Relaxed structures: amorphous SiO2/HfO2 with an oxide layer of 75% Yb and 25% Nd

Each slab has the added oxide between SiO2 below and HfO2 above. Learned potentials melted, quenched and relaxed it. DFT then relaxed only its middle, for up to 12 steps.

A slab (Hf24Nd2O108Si24Yb6), relaxed in r2SCAN:
164
Lattice="10.5 0 0 0 10.5 0 0 0 30" pbc="T T F"
O 4.485 0.013 5.148
O 4.401 7.62 5.211
O 4.502 2.638 5.695
Si 3.951 9.093 5.747
O 2.312 8.982 5.788
O 3.802 5.15 5.89
Si 5.057 1.201 6.145
O 6.688 1.162 6.31
O 2.048 3.235 6.523
Si 3.596 3.694 6.539
Si 4.222 6.594 6.492
O 0.42 6.954 6.925
Si 1.615 8.083 6.998
O 10.227 4.294 7.148
O 8.996 0.065 7.197
O 5.656 6.439 7.234
O 4.698 9.013 7.211
O 8.428 6.353 7.424
O 2.917 7.122 7.406
Si 7.608 0.792 7.626
Si 0.862 3.185 7.623
O 4.47 0.941 7.662
Si 9.959 5.845 7.664
O 0.477 1.61 7.806
O 0.916 9.347 7.799
Si 10.395 0.1 8.059
O 4.059 3.789 8.086
Si 6.963 6.134 8.126
O 6.933 4.547 8.417
Si 5.059 10.08 8.359
O 8.03 2.126 8.498
O 6.671 10.283 8.525
O 1.39 3.783 9.049
Si 7.072 3.176 9.23
O 10.423 5.947 9.218
O 6.925 6.927 9.543
O 5.64 2.533 9.625
O 9.879 10.431 9.628
Si 4.358 3.619 9.677
O 4.289 9.769 9.713
Si 0.657 4.774 10.094
O 3.246 2.733 10.459
O 4.785 4.844 10.617
O 7.678 3.206 10.722
O 10.032 3.848 10.726
O 8.514 8.44 10.903
Si 7.667 7.069 10.983
Si 9.198 9.921 10.998
O 1.605 5.395 11.245
O 8.566 5.775 11.335
Si 3.977 9.847 11.29
Si 8.684 4.167 11.599
O 2.459 9.405 11.557
O 8.147 0.397 11.79
O 4.259 0.84 11.886
Si 3.405 2.26 11.991
O 5.099 9.016 12.025
O 10.384 9.662 12.146
Yb 6.535 2.004 12.318
O 6.627 7.077 12.255
O 1.942 2.231 12.624
Si 1.349 9.068 12.703
O 7.074 4.112 12.783
Yb 5.063 5.216 12.795
Si 1.548 5.886 12.812
O 1.181 7.462 12.799
O 4.566 3.023 12.851
O 9.236 3.328 12.916
Si 5.795 8.181 13.217
O 2.946 5.527 13.544
O 0.414 5.08 13.657
O 4.713 7.22 13.896
Hf 0.761 2.988 14.009
Nd 8.844 10.06 14.045
Si 8.105 3.662 14.149
O 1.609 9.718 14.113
O 6.695 9.124 14.15
O 7.373 2.164 14.351
O 10.422 1.29 14.699
O 7.847 5.182 14.834
O 5.1 4.742 14.997
O 9.479 3.554 15.257
O 2.16 2.712 15.393
O 9.492 7.961 15.442
Hf 3.522 6.259 15.613
Yb 9.936 5.756 15.728
O 4.115 0.66 15.808
Yb 2.008 0.318 15.876
Yb 4.25 2.825 15.855
O 1.552 5.656 16.079
O 8.934 10.387 16.307
Hf 6.563 5.479 16.367
O 5.496 7.081 16.374
O 3.008 8.095 16.387
Hf 9.539 1.957 16.546
Si 9.481 8.905 16.767
Nd 5.094 9.248 16.816
O 3.851 4.973 17.223
O 0.502 9.127 17.338
O 0.66 1.327 17.389
O 6.421 3.756 17.36
O 8.387 5.793 17.399
O 10.048 3.749 17.677
O 8.111 1.852 17.921
O 8.463 8.44 17.915
O 3.797 2.602 17.965
Yb 1.692 4.509 18.008
O 2.672 10.33 18.114
Hf 2.211 8.11 18.371
O 5.817 0.348 18.723
O 1.398 6.418 18.713
O 4.209 8.13 18.738
Hf 8.354 3.954 18.761
Hf 4.992 4.015 18.858
Hf 0.579 0.112 19.012
O 6.392 5.799 18.988
Hf 3.964 0.922 19.192
Hf 8.099 7.034 19.237
Hf 7.552 1.056 19.644
O 6.553 2.929 19.911
O 9.26 10.428 19.937
O 3.951 5.306 19.983
O 9.073 5.411 19.994
O 1.111 8.954 19.962
O 9.066 2.575 20.119
O 1.345 3.898 20.125
Hf 5.065 7.069 20.21
O 6.815 8.196 20.348
O 1.403 1.163 20.442
O 4.104 2.721 20.455
O 3.837 0.051 20.885
O 9.225 7.761 20.91
Hf 0.168 2.653 21.333
O 3.752 7.741 21.43
Hf 2.828 4.331 21.462
Hf 10.3 6.134 21.729
Hf 10.218 9.515 21.783
O 6.386 0.536 21.905
Hf 5.55 2.636 21.937
O 6.219 6.327 21.852
O 1.842 5.906 22.05
Hf 2.745 0.815 22.285
O 9.935 4.24 22.331
O 9.894 1.072 22.428
Hf 7.607 7.858 22.366
O 1.993 2.743 22.457
O 7.415 2.947 22.623
O 4.627 4.367 22.559
O 1.46 9.87 22.589
O 0.373 7.781 22.837
Hf 2.465 7.939 22.84
O 8.55 9.538 22.984
O 4.461 1.558 23.109
O 8.671 6.28 23.073
Hf 8.183 1.196 23.543
O 3.581 9.672 23.541
Hf 5.501 10.123 23.522
Hf 5.269 6.08 23.582
O 6.067 8.151 23.693
Hf 8.307 4.323 23.758
O 3.514 6.812 24.084
O 6.653 5.082 24.556
O 6.741 0.504 24.713
O 8.906 2.667 24.662

A slab (Hf24Nd2O108Si24Yb6), relaxed in r2SCAN:
164
Lattice="10.5 0 0 0 10.5 0 0 0 29" pbc="T T F"
O 0.985 2.749 5.153
O 1.237 5.369 5.279
O 4.037 5.784 5.351
O 2.121 0.061 5.527
O 10.129 0.573 5.527
O 2.299 7.861 5.504
O 9.185 4.072 5.735
Si 0.334 4.105 5.85
O 6.572 4.59 5.838
Si 2.515 6.272 5.827
O 8.583 8.67 5.832
Si 1.067 1.28 5.862
O 7.373 2.01 5.915
O 6.233 7.219 5.898
Si 5.492 5.781 6.164
Si 7.741 3.559 6.366
Si 1.964 9.177 6.402
Si 9.562 9.841 6.44
O 6.373 9.893 6.372
Si 7.108 8.425 6.531
Si 7.122 0.737 6.93
O 0.416 9.106 6.952
O 1.441 1.63 7.431
O 2.531 6.176 7.445
O 8.574 0.166 7.457
O 0.587 4.054 7.451
O 5.068 5.57 7.725
O 2.905 9.26 7.728
O 7.752 3.458 8.022
O 3.155 3.699 7.995
O 7.347 8.009 8.09
O 6.284 1.317 8.186
Si 1.657 3.068 8.167
Si 3.575 5.255 8.279
Si 7.092 2.393 9.087
O 4.836 8.476 9.07
Si 3.476 9.338 9.265
Si 6.359 8.001 9.389
O 1.261 3.084 9.746
O 8.205 1.448 9.803
O 3.721 5.636 9.832
O 6 3.108 10.031
O 2.134 8.957 10.065
O 4.098 0.056 10.299
O 6.145 6.656 10.259
O 7.191 9.063 10.28
O 0.164 0.163 10.631
O 10.117 8.03 10.67
Si 9.268 0.963 10.926
Si 0.758 9.127 10.918
Si 4.762 6.147 11.018
O 3.36 3.259 11.092
Si 1.853 3.822 11.088
Si 4.963 3.284 11.269
O 1.484 5.354 11.273
O 9.495 2.424 11.553
Si 4.626 0.338 11.815
O 5.249 4.779 11.818
Si 7.414 9.358 11.819
O 4.072 7.221 11.97
O 8.542 10.488 12.018
O 5.114 1.887 12.116
Yb 0.119 6.689 12.155
O 6.017 10.05 12.316
O 1.263 8.67 12.447
O 1.198 3.178 12.53
Si 10.051 3.369 12.682
O 9.555 4.919 12.693
O 7.601 8.016 12.714
O 3.73 10.34 13.063
Yb 3.08 8.294 13.552
O 9.503 2.971 14.134
Si 6.941 7.682 14.194
O 5.303 7.926 14.349
O 0.102 6.773 14.542
O 4.63 4.009 14.581
Yb 5.701 10.331 14.629
Nd 2.534 2.766 14.715
O 7.229 6.171 14.658
Yb 9.046 5.036 14.849
O 2.774 6.416 14.869
O 7.05 1.395 15.012
O 7.485 8.921 15.092
O 4.29 1.32 15.52
Yb 4.894 6.002 15.611
Si 1.292 6.229 15.551
O 2.558 9.382 15.615
Hf 5.749 2.835 15.725
O 0.813 4.654 15.709
Hf 9.119 1.752 15.808
O 0.613 1.971 15.859
O 7.959 3.577 16.085
O 9.208 10.397 16.514
O 5.842 4.534 16.823
O 5.563 9.871 16.756
O 3.259 3.48 16.854
O 1.284 6.953 17.034
Yb 0.509 9.127 17.045
Hf 3.589 10.308 17.013
Hf 7.553 9.171 17.152
O 6.54 7.429 17.411
O 9.222 8.039 17.638
O 5.941 2.312 17.74
O 2.241 1.182 17.788
O 9.21 2.343 17.803
Nd 1.027 3.344 17.791
O 4.154 6.27 17.766
Hf 7.522 3.833 18.121
O 2.342 9.076 18.285
Hf 4.237 4.159 18.392
O 9.084 5.101 18.407
O 7.479 10.492 18.828
Hf 2.443 6.939 18.902
O 2.391 4.91 18.983
O 0.141 10.165 19.031
O 4.15 0.074 19.136
Hf 5.791 6.861 19.141
O 6.128 4.92 19.204
Hf 9.319 6.866 19.217
Hf 9.221 1.055 19.339
Hf 5.762 1.152 19.359
Hf 2.018 0.343 19.517
O 0.592 2.104 19.799
O 7.59 2.487 19.804
O 4.288 2.672 19.799
O 0.631 7.462 19.767
O 7.579 7.644 19.838
O 4.091 7.69 19.854
O 2.332 1.232 21.437
O 5.841 1.235 21.435
O 9.342 1.234 21.431
O 2.33 6.484 21.439
O 5.839 6.488 21.435
O 9.337 6.488 21.442
O 2.335 3.756 21.637
O 5.838 3.76 21.627
O 9.336 3.762 21.629
O 2.345 9.009 21.634
O 5.844 9.012 21.626
O 9.347 9.009 21.634
Hf 0.584 2.641 21.92
Hf 4.088 2.644 21.923
Hf 7.589 2.644 21.916
Hf 0.594 7.892 21.927
Hf 4.094 7.895 21.921
Hf 7.594 7.895 21.922
Hf 2.336 5.227 23.023
Hf 5.839 5.229 23.017
Hf 9.336 5.228 23.022
Hf 2.345 10.477 23.023
Hf 5.847 10.477 23.017
Hf 9.347 10.48 23.018
O 0.588 1.266 23.392
O 4.09 1.268 23.391
O 7.598 1.268 23.386
O 0.582 4.075 23.449
O 4.09 4.079 23.448
O 7.586 4.078 23.445
O 0.588 6.517 23.399
O 4.086 6.519 23.389
O 7.585 6.52 23.394
O 4.1 9.327 23.449
O 7.593 9.328 23.447
O 0.599 9.325 23.455

A slab (Hf24Nd2O108Si24Yb6), relaxed in r2SCAN:
164
Lattice="10.5 0 0 0 10.5 0 0 0 29" pbc="T T F"
O 5.09 1.649 5.271
O 2.459 2.173 5.286
O 3.092 10.142 5.253
O 7.808 2.2 5.536
O 2.63 7.328 5.56
Si 3.602 1.123 5.756
O 6.095 4.151 5.797
O 10.441 2.784 5.851
O 2.141 4.635 5.944
O 9.418 0.23 6.014
Si 6.279 2.517 5.987
O 0.182 6.115 6.006
Si 3.26 8.761 6.104
Si 1.507 3.139 6.183
Si 9.194 1.832 6.312
Si 1.749 6.162 6.336
O 4.846 8.746 6.327
O 8.343 5.433 6.443
O 9.32 8.074 6.571
O 6.265 6.781 6.743
Si 6.777 5.261 6.788
Si 9.443 6.507 6.942
O 7.219 9.412 6.866
Si 8.832 9.543 6.967
Si 6.088 8.315 7.233
O 3.617 1.126 7.387
O 6.202 2.205 7.586
O 2.619 8.9 7.581
O 1.699 2.822 7.778
O 8.988 1.961 7.937
O 1.749 6.509 7.944
O 6.53 4.688 8.287
Si 3.077 2.262 8.414
O 4.138 3.494 8.514
O 9.324 9.931 8.465
O 9.465 6.393 8.574
Si 5.746 3.326 8.665
Si 2.61 7.685 8.656
O 5.972 8.357 8.866
O 3.969 6.852 8.97
Si 9.166 0.904 9.175
O 1.325 7.951 9.709
O 3.112 1.476 9.818
Si 0.07 6.82 9.803
Si 5.036 7.568 9.93
O 7.795 0.959 10.034
O 6.059 3.094 10.23
O 10.351 1.261 10.273
O 0.682 5.492 10.454
O 5.689 6.38 10.829
O 4.124 8.478 10.86
O 9.565 7.461 10.995
Si 3.165 1.637 11.4
O 5.649 0.165 11.518
Si 7.123 0.695 11.456
Si 0.248 2.022 11.661
O 1.825 2.585 11.675
Si 5.817 3.119 11.813
O 9.964 3.401 11.943
O 4.35 2.497 12.091
O 3.38 5.388 12.081
O 2.944 0.281 12.234
Yb 1.365 4.852 12.224
Si 4.891 5.855 12.171
O 8.069 10.125 12.223
O 7.067 2.154 12.367
Si 9.463 6.941 12.504
O 5.855 4.533 12.61
Yb 4.615 9.284 12.665
O 8.36 5.822 12.891
O 0.156 1.244 13.1
O 0.399 6.586 13.2
O 5.157 7.023 13.291
O 8.962 8.176 13.632
Si 8.071 9.574 13.728
Nd 9.025 2.943 13.94
Yb 2.13 0.57 14.185
Yb 7.041 6.642 14.313
O 6.652 8.974 14.324
O 8.541 0.33 14.618
O 0.479 4.031 14.563
O 3.902 9.963 14.632
O 0.829 9.685 15.112
Nd 0.12 7.349 15.434
O 2.345 2.345 15.47
O 2.527 5.179 15.616
Si 1.607 3.81 15.685
O 8.625 6.065 15.784
O 5.926 5.741 15.975
Hf 9.903 0.199 16.102
Yb 5.264 9.367 16.073
O 9.273 2.207 16.23
O 9.099 8.902 16.404
Hf 4.12 5.692 16.718
O 3.92 7.828 16.865
O 1.255 3.648 17.314
O 3.954 0.163 17.437
O 4.167 3.762 17.437
Hf 7.744 5.697 17.498
O 1.256 7.709 17.517
O 6.548 10.375 17.543
O 1.217 0.261 17.589
O 6.829 3.797 17.616
Yb 2.873 2.05 17.721
O 6.664 7.592 17.655
Hf 2.675 9.127 17.934
O 9.02 0.427 17.994
Hf 8.319 2.465 18.04
O 9.214 4.341 18.235
Hf 8.133 9.011 18.189
O 9.055 7.022 18.406
O 4.396 5.781 18.777
Hf 5.429 3.787 19.083
Hf 5.412 0.303 19.163
Hf 0.43 3.838 19.172
Hf 0.138 0.439 19.311
O 4.384 2.032 19.297
Hf 5.508 7.365 19.308
Hf 0.28 7.452 19.253
O 4.263 8.992 19.296
O 9.664 2.232 19.51
O 1.636 2.14 19.611
O 6.853 2.089 19.567
O 6.779 5.618 19.647
O 9.634 9.161 19.564
O 1.205 5.647 19.669
O 1.63 9.144 19.691
O 6.805 9.138 19.786
O 0.398 0.382 21.332
O 5.647 0.377 21.344
O 0.393 3.877 21.332
O 5.643 3.872 21.346
O 0.395 7.379 21.334
O 5.644 7.368 21.345
O 2.927 0.376 21.528
O 8.175 0.374 21.538
O 2.923 3.881 21.53
O 8.17 3.872 21.546
O 2.924 7.379 21.53
O 8.173 7.374 21.541
Hf 1.809 2.128 21.811
Hf 7.058 2.122 21.832
Hf 1.808 5.629 21.814
Hf 7.058 5.623 21.832
Hf 1.81 9.129 21.814
Hf 7.062 9.124 21.828
Hf 4.393 0.375 22.925
Hf 9.651 0.375 22.923
Hf 4.392 3.876 22.926
Hf 9.65 3.873 22.924
Hf 4.392 7.375 22.926
Hf 9.649 7.375 22.924
O 0.446 2.128 23.29
O 3.246 2.127 23.341
O 5.688 2.122 23.305
O 0.445 5.626 23.291
O 3.246 5.629 23.345
O 5.689 5.62 23.305
O 0.444 9.13 23.289
O 3.245 9.127 23.348
O 5.688 9.124 23.295
O 8.503 2.122 23.358
O 8.504 5.626 23.354
O 8.502 9.126 23.354

A slab (Hf24Nd2O108Si24Yb6), relaxed in r2SCAN:
164
Lattice="10.5 0 0 0 10.5 0 0 0 29" pbc="T T F"
O 4.387 8.602 5.105
O 2.157 7.042 5.245
O 7.006 9.18 5.27
O 1.742 9.541 5.323
O 4.971 0.527 5.515
O 9.665 8.575 5.532
Si 2.89 8.423 5.68
Si 5.517 9.542 5.821
O 10.315 5.756 5.924
O 5.868 2.868 5.959
O 2.182 4.626 5.984
O 7.888 6.806 6.028
O 10.125 0.453 6.052
O 8.047 4.34 6.129
Si 8.16 8.385 6.103
Si 0.329 9.527 6.142
Si 1.388 6 6.222
O 3.144 2.26 6.268
Si 4.702 1.822 6.426
O 0.4 2.81 6.443
Si 8.85 5.644 6.593
Si 1.938 3.24 6.747
Si 7.188 3.207 6.851
Si 9.874 1.693 7.024
O 8.286 2.009 7.007
O 3.113 8.473 7.297
O 5.635 9.435 7.435
O 8.072 8.752 7.698
O 0.643 9.047 7.68
O 1.496 6.551 7.753
O 4.987 1.571 8.019
O 8.966 5.626 8.217
Si 1.843 8.073 8.221
O 1.97 3.516 8.332
O 6.578 3.609 8.321
O 10.328 1.296 8.509
Si 6.776 9.222 8.562
Si 5.404 2.719 9.116
O 6.687 7.528 9.157
Si 8.038 6.564 9.329
O 4.151 3.593 9.608
O 2.349 8.332 9.745
O 6.956 10.304 9.66
Si 2.532 3.606 9.863
Si 0.181 1.889 9.994
O 9.062 7.674 9.981
O 9.824 3.285 10.197
O 1.734 2.235 10.383
O 7.922 5.327 10.447
O 5.769 1.863 10.451
O 4.539 9.827 10.681
Si 5.88 0.284 10.78
O 2.206 4.768 10.906
O 10.29 0.668 11.016
Si 3.142 9.017 11.034
Si 9.218 4.51 11.082
O 10.208 5.882 11.368
Si 9.526 7.441 11.497
O 2.158 10.175 11.628
O 0.258 8.482 11.798
Si 0.578 10.103 11.961
O 6.688 0.06 12.14
O 3.261 7.84 12.158
Yb 1.777 6.147 12.447
O 8.933 3.966 12.567
O 8.488 7.538 12.704
O 0.211 10.455 13.492
O 5.082 1.386 13.624
Si 6.184 0.154 13.666
Yb 8.538 5.645 13.777
O 0.102 6.455 13.948
O 3.008 5.79 14.132
O 5.4 9.294 14.12
Yb 3.954 7.681 14.32
Nd 0.571 2.043 14.472
O 2.784 2.499 14.545
O 6.608 5.768 14.563
O 7.308 0.334 14.798
Nd 10.223 8.411 14.795
Si 4.324 2.075 14.86
O 2.069 8.622 14.901
O 4.971 3.482 15.331
O 0.807 4.11 15.548
O 8.632 4.448 15.731
Yb 2.994 4.564 15.836
O 4.351 1.037 16.142
Hf 6.402 4.719 16.136
O 8.134 8.099 16.148
Yb 6.419 9.454 16.172
Yb 2.744 9.975 16.336
O 0.965 0.958 16.352
O 4.422 8.509 16.374
Si 10.081 4.64 16.458
O 4.763 5.816 16.539
O 10.25 6.213 16.892
O 5.957 3.193 17.823
O 10.208 3.656 17.797
O 2.528 5.903 17.769
O 2.895 3.179 17.88
Hf 4.264 7.16 17.938
O 6.162 0.24 17.982
O 7.167 5.522 17.977
Hf 8.221 7.341 17.985
O 10.043 8.558 17.988
O 6.266 8.037 18.144
O 2.508 8.461 18.062
O 2.795 0.647 18.173
Hf 0.918 1.738 18.298
Hf 4.612 1.692 18.267
Hf 0.905 7.026 18.498
O 9.617 0.92 18.559
O 9.403 6.283 19.277
Hf 6.255 4.308 19.425
Hf 2.872 4.46 19.437
O 4.611 5.595 19.361
Hf 6.088 9.522 19.559
Hf 9.915 9.79 19.576
Hf 9.88 4.416 19.675
Hf 2.781 9.764 19.671
O 1.192 5.559 19.844
O 1.117 0.387 19.876
O 4.552 0.379 19.886
O 4.439 8.328 19.947
O 8.053 8.768 19.861
O 1.042 3.075 19.99
O 4.562 3.08 20
O 8.06 3.512 20.048
O 1.036 8.365 20.113
O 2.799 4.325 21.703
O 6.301 4.322 21.702
O 9.799 4.324 21.701
O 2.806 9.57 21.698
O 6.301 9.574 21.7
O 9.807 9.576 21.697
O 2.802 1.797 21.888
O 6.298 1.796 21.893
O 9.8 1.799 21.895
O 2.8 7.046 21.898
O 6.304 7.044 21.89
O 9.796 7.048 21.896
Hf 1.051 2.914 22.181
Hf 4.549 2.916 22.183
Hf 8.048 2.914 22.183
Hf 1.049 8.162 22.181
Hf 4.553 8.162 22.182
Hf 8.05 8.164 22.181
Hf 2.803 0.326 23.279
Hf 6.299 0.329 23.284
Hf 9.802 0.327 23.281
Hf 2.797 5.576 23.288
Hf 6.3 5.578 23.285
Hf 9.795 5.576 23.287
O 8.054 9.537 23.649
O 1.054 1.472 23.705
O 4.548 1.477 23.711
O 8.048 1.477 23.71
O 1.048 4.28 23.657
O 4.547 4.284 23.658
O 8.048 4.284 23.657
O 1.044 6.723 23.711
O 4.553 6.725 23.709
O 8.046 6.729 23.716
O 1.054 9.531 23.652
O 4.554 9.534 23.654

A slab (Hf24Nd2O108Si24Yb6), relaxed in r2SCAN:
164
Lattice="10.5 0 0 0 10.5 0 0 0 29" pbc="T T F"
O 1.002 2.716 5.192
O 2.278 7.878 5.213
O 2.104 0.169 5.254
O 9.487 4.816 5.309
O 1.642 5.239 5.32
O 3.65 2.209 5.457
O 10.461 9.365 5.516
Si 0.465 4.179 5.734
Si 2.14 1.703 5.806
Si 1.547 9.244 5.795
O 4.192 6.049 5.899
Si 2.596 6.413 5.918
O 9.032 7.354 5.899
O 7.857 9.764 5.862
O 6.905 5.936 5.957
O 5.622 3.816 6.056
O 6.033 1.217 6.229
Si 8.516 5.862 6.17
Si 9.152 8.893 6.328
Si 4.952 2.414 6.404
Si 5.515 5.344 6.572
Si 6.982 0.121 6.931
O 0.287 3.91 7.324
O 2.01 1.713 7.442
O 1.738 9.137 7.399
O 2.138 6.531 7.473
O 8.753 5.523 7.734
O 6.092 9.52 7.761
O 8.085 0.843 7.914
O 4.447 2.524 7.955
O 9.304 9.105 7.963
O 5.449 5.414 8.207
O 3.814 0.083 8.322
Si 2.284 7.912 8.296
Si 9.769 4.477 8.424
Si 3.244 1.565 8.485
O 3.886 8.082 8.544
Si 4.805 9.402 8.732
Si 8.976 10.384 8.91
O 8.903 3.373 9.301
O 10.248 0.635 9.637
O 0.021 5.238 9.615
O 1.389 7.937 9.578
O 6.247 3.227 9.685
Si 5.747 4.812 9.672
O 2.853 1.992 9.959
O 8.086 9.802 10.13
Si 7.688 3.691 10.328
O 7.22 5.301 10.302
O 5.155 9.496 10.325
O 4.578 5.045 10.736
O 2.082 5.028 11.002
Si 0.533 5.348 11.123
Si 0.091 0.482 11.244
Si 1.345 8.144 11.158
Si 2.837 1.765 11.548
O 0.271 6.939 11.52
O 0.53 9.473 11.504
Si 8.006 10.046 11.73
Si 3.43 4.753 11.833
O 1.241 1.475 11.851
O 7.826 3.2 11.854
O 2.735 8.066 11.855
Si 5.096 10.025 11.87
O 3.85 0.591 11.984
O 6.578 0.242 12.11
O 9.202 0.633 12.077
O 3.29 3.14 12.286
O 10.247 4.68 12.36
O 8.124 8.646 12.546
Yb 9.225 6.718 13.069
O 5.068 9.001 13.123
O 3.5 5.527 13.22
Si 7.219 3.571 13.346
O 5.674 3.642 13.587
O 7.992 4.981 13.804
Nd 3.164 7.872 14.039
O 0.625 7.09 14.248
O 7.945 2.47 14.329
Yb 9.931 3.496 14.261
Yb 6.92 8.926 14.482
O 1.37 9.767 14.509
O 1.506 3.558 14.92
Nd 3.846 3.79 14.859
O 8.617 7.531 14.919
O 8.799 10.08 15.081
O 5.962 7.22 15.376
Hf 10.389 8.787 15.361
O 6.249 0.219 15.712
Yb 1.496 1.119 15.735
O 3.606 1.407 15.756
Yb 1.188 5.686 15.834
O 3.323 6.007 15.848
O 9.959 2.046 15.942
Yb 7.638 5.923 15.929
Hf 8.025 1.19 15.988
O 9.634 4.712 15.978
O 3.696 8.803 16.235
O 0.31 7.406 16.842
Hf 4.593 10.459 16.83
O 0.467 10.056 16.897
Hf 4.71 7.088 17.034
O 7.847 2.722 17.415
O 6.078 5.408 17.383
Hf 10.013 3.346 17.665
O 1.244 2.018 17.782
O 5.723 8.801 17.824
O 8.177 0.157 17.871
O 0.939 5.03 17.903
O 8.063 7.027 17.857
O 4.012 0.955 18.478
Hf 10.008 6.778 18.488
O 3.8 6.237 18.618
Hf 10.18 10.496 18.584
O 9.035 4.878 18.783
Hf 7.091 5.333 19.117
O 9.431 8.716 19.126
Hf 7.3 8.787 19.107
O 9.545 1.934 19.171
Hf 7.556 1.803 19.31
Hf 2.429 1.658 19.39
Hf 2.276 5.434 19.444
O 1.227 0.151 19.843
O 6.542 3.502 19.81
O 6.653 0.082 19.872
O 1.812 3.522 19.882
O 0.997 6.88 19.854
O 6.526 7.079 19.899
O 2.522 1.804 21.519
O 7.769 1.8 21.507
O 2.525 5.302 21.526
O 7.772 5.307 21.509
O 2.522 8.797 21.519
O 7.77 8.799 21.514
O 5.242 1.793 21.707
O 10.498 1.803 21.709
O 5.247 5.296 21.716
O 10.499 5.299 21.713
O 5.246 8.793 21.713
O 10.497 8.801 21.707
Hf 1.113 0.05 21.998
Hf 6.36 0.045 21.996
Hf 6.358 3.545 21.991
Hf 1.115 3.551 22.007
Hf 6.364 7.046 22.001
Hf 1.116 7.05 22.004
Hf 3.778 1.792 23.104
Hf 9.025 1.8 23.093
Hf 3.781 5.293 23.109
Hf 9.025 5.299 23.096
Hf 3.778 8.792 23.104
Hf 9.028 8.8 23.096
O 2.486 0.049 23.47
O 4.929 0.042 23.529
O 10.175 0.05 23.521
O 7.734 0.056 23.465
O 2.486 3.545 23.482
O 4.93 3.539 23.526
O 10.174 3.548 23.528
O 7.733 3.552 23.458
O 4.929 7.042 23.531
O 2.486 7.052 23.481
O 7.735 7.051 23.475
O 10.175 7.052 23.522

A slab (Hf24Nd2O108Si24Yb6), relaxed in r2SCAN:
164
Lattice="10.5 0 0 0 10.5 0 0 0 29" pbc="T T F"
O 3.56 4.599 5.198
O 1.228 3.155 5.401
O 5.62 2.829 5.525
O 6.222 5.467 5.453
O 1.014 5.761 5.551
O 0.452 0.403 5.796
Si 5.069 4.354 5.845
O 6.392 0.08 5.909
Si 2.032 4.522 5.85
O 8.871 6.285 5.866
O 6.923 8.059 5.974
O 0.21 8.219 6.056
Si 7.275 6.494 6.207
Si 0.953 1.858 6.362
Si 10.4 6.647 6.353
Si 6.131 1.59 6.477
Si 10.399 9.663 6.729
Si 7.186 9.444 6.788
O 8.786 9.761 6.899
O 2.431 1.623 6.972
O 7.603 1.926 7.036
O 10.278 2.245 7.416
O 4.848 4.446 7.452
O 2.263 4.556 7.462
O 5.017 1.381 7.63
O 8.531 4.134 7.792
O 7.056 6.276 7.799
Si 8.781 2.547 7.924
O 0.083 6.417 7.963
Si 3.51 1.493 8.164
O 0.661 9.747 8.174
O 6.623 9.384 8.324
Si 3.548 4.322 8.421
Si 7.683 5.137 8.73
O 3.064 0.186 8.973
O 3.448 2.837 9.068
Si 1.801 9.76 9.325
O 8.686 2.2 9.502
Si 10.296 6.101 9.532
O 6.557 4.449 9.649
O 3.612 5.454 9.554
O 8.746 5.738 9.765
O 2.344 8.314 9.851
Si 6.782 9.264 9.914
O 0.659 4.841 10.076
O 7.512 0.104 10.366
O 0.033 7.428 10.405
O 7.741 8.143 10.579
O 5.318 9.05 10.567
Si 7.939 1.56 10.791
O 0.964 9.966 10.808
O 6.444 2.255 11.094
Si 6.295 3.895 11.133
Si 1.226 8.25 11.096
Si 3.801 5.478 11.156
O 1.169 2.6 11.456
Si 1.073 4.178 11.52
O 4.808 4.293 11.558
O 4.204 6.922 11.698
O 2.448 5.056 11.921
Si 4.974 8.318 11.986
O 8.724 1.676 12.182
Si 7.891 8.027 12.217
O 7.22 4.212 12.382
Yb 0.593 0.916 12.509
O 8.83 6.864 12.648
O 1.513 7.899 12.58
O 0.25 4.682 12.793
O 6.343 7.94 12.756
O 4.117 9.358 12.844
O 8.46 9.427 12.886
Yb 8.819 5.015 13.511
O 2.352 0.715 13.597
Yb 6.746 2.225 13.561
Si 3.799 0.069 13.865
O 4.88 1.299 13.893
Yb 1.696 6.181 13.901
O 9.976 0.425 14.373
Si 8.645 9.956 14.404
O 8.073 3.314 14.78
O 7.559 0.611 14.916
O 7.788 5.816 15.131
O 3.271 7.059 15.056
O 2.423 4.553 15.224
O 0.057 6.048 15.259
O 3.865 10.062 15.447
O 0.428 2.975 15.624
O 5.394 3.935 15.608
O 8.547 8.829 15.557
Hf 9.322 1.967 15.652
Nd 3.591 2.076 16.068
O 1.162 8.936 16.132
Hf 9.004 6.942 16.251
Yb 3.952 5.427 16.399
Hf 2.997 8.472 16.393
Hf 7.114 4.384 16.493
Hf 0.965 4.549 16.679
O 7.971 2.561 17.211
O 9.783 0.996 17.266
O 9.457 5.088 17.27
O 7.223 6.316 17.325
Nd 7.066 0.06 17.424
O 4.543 7.327 17.414
O 5.418 1.615 17.54
O 2.057 6.161 17.464
O 2.204 0.993 17.649
O 2.694 3.618 17.662
Yb 0.621 9.945 17.88
O 9.649 7.761 18.058
O 5.684 4.536 18.242
O 2.367 8.752 18.498
O 6.764 8.619 18.734
O 0.212 3.498 18.83
Hf 5.872 6.721 18.765
O 9.021 10.175 19.016
Hf 9.201 1.922 19.072
Hf 2.142 2.284 19.121
Hf 5.831 2.68 19.218
Hf 2.304 6.986 19.242
Hf 9.348 5.056 19.256
O 8.013 3.665 19.473
Hf 8.57 8.381 19.528
O 7.263 1.257 19.624
O 0.545 1.104 19.781
O 4.028 1.879 19.767
O 4.074 6.295 19.815
O 7.757 6.386 19.844
O 0.503 6.218 19.855
O 2.276 2.427 21.424
O 5.779 2.431 21.421
O 9.27 2.434 21.425
O 2.292 7.677 21.417
O 5.786 7.68 21.417
O 9.278 7.681 21.424
O 2.285 5.149 21.617
O 5.785 5.152 21.619
O 9.284 5.155 21.627
O 2.281 10.401 21.613
O 5.785 10.405 21.612
O 9.283 10.404 21.616
Hf 0.532 1.017 21.907
Hf 4.033 1.019 21.902
Hf 7.533 1.023 21.904
Hf 0.537 6.265 21.907
Hf 4.036 6.268 21.904
Hf 7.533 6.271 21.909
Hf 2.282 3.681 23.009
Hf 5.781 3.681 23.009
Hf 9.28 3.682 23.014
Hf 2.287 8.93 23.002
Hf 5.786 8.933 23.002
Hf 9.284 8.934 23.007
O 0.526 2.385 23.38
O 4.032 2.388 23.377
O 7.526 2.389 23.382
O 0.536 4.827 23.439
O 4.031 4.831 23.435
O 7.531 4.832 23.439
O 0.542 7.636 23.374
O 4.04 7.638 23.375
O 7.53 7.64 23.381
O 0.534 10.076 23.433
O 4.034 10.08 23.427
O 7.536 10.083 23.43
